Relaxed structures from a DFT study of the aqueous cleavage of the Ge-Si bond of Ge(SiH3)2(OH)-SiH3 (a cluster model of SiGe) by HF2⁻; 3 further explicit waters

They can include metastable forms and fragments. Learned potentials proposed many of the starting structures.

The reactants' complex (2 F, 1 Ge, 17 H, 4 O and 3 Si atoms, charge -1, singlet), relaxed in B3LYP-D4 in a continuum of water:
27
pbc="F F F"
O 0.313 0.137 -0.077
Ge -0.225 -1.21 1.065
Si 0.939 -3.105 0.172
Si 0.49 -0.584 3.27
Si -2.612 -1.349 0.84
F 1.063 2.245 -3.241
F 0.194 3.807 -1.814
O -0.567 2.644 0.478
O -0.632 0.126 -2.695
O 2.608 0.752 -1.489
H 2.162 1.296 -2.171
H 2.404 -2.871 0.23
H 0.535 -3.322 -1.241
H 0.605 -4.314 0.967
H -0.163 0.689 3.672
H 1.964 -0.4 3.292
H 0.116 -1.648 4.238
H -3.224 -0.044 1.202
H -2.969 -1.676 -0.565
H -3.151 -2.403 1.737
H 0.618 3.058 -2.515
H -0.331 3.11 -0.36
H -1.535 2.67 0.517
H -0.074 0.863 -3.017
H -0.352 0.037 -1.756
H 1.861 0.459 -0.92
H -0.038 1.029 0.182

The products' complex (2 F, 1 Ge, 17 H, 4 O and 3 Si atoms, charge -1, singlet), relaxed in B3LYP-D4 in a continuum of water:
27
pbc="F F F"
O -0.768 0.23 1.989
Ge -0.699 0.374 0.16
Si 1.304 1.389 -0.669
Si -2.733 -0.165 -0.977
Si 0.55 -2.067 -2.945
F -0.017 -1.457 0.121
F -1.437 2.276 0.281
O -1.863 2.797 2.809
O 1.818 -0.104 2.97
O 2.423 -2.042 0.984
H -1.141 1.041 2.393
H 1.773 2.388 0.326
H 2.39 0.41 -0.92
H 0.996 2.094 -1.94
H -2.833 -1.608 -1.312
H -3.877 0.208 -0.105
H -2.813 0.625 -2.233
H 0.802 -2.323 -4.388
H -0.015 -0.702 -2.808
H -0.416 -3.072 -2.444
H 3.045 -1.694 0.328
H -1.159 3.367 3.151
H -1.734 2.79 1.828
H 0.889 0.042 2.675
H 2.152 -0.773 2.335
H 1.531 -1.856 0.603
H 1.832 -2.167 -2.212
